Relaxed crystal structures

Cu3HgTe2 (C2/m), relaxed in r2SCAN+rVV10:
{"group": "C2/m", "cell": {"a": 15.135, "b": 3.855, "c": 9.702, "beta": 108.02}, "sites": [["Cu", "4i", 0.0546, 0, 0.4195], ["Cu", "4i", 0.3159, 0, 0.5363], ["Cu", "4i", 0.4263, 0, 0.3944], ["Hg", "4i", 0.161, 0, 0.0226], ["Te", "4i", 0.1953, 0, 0.6692], ["Te", "4i", 0.4669, 0, 0.7634]]}
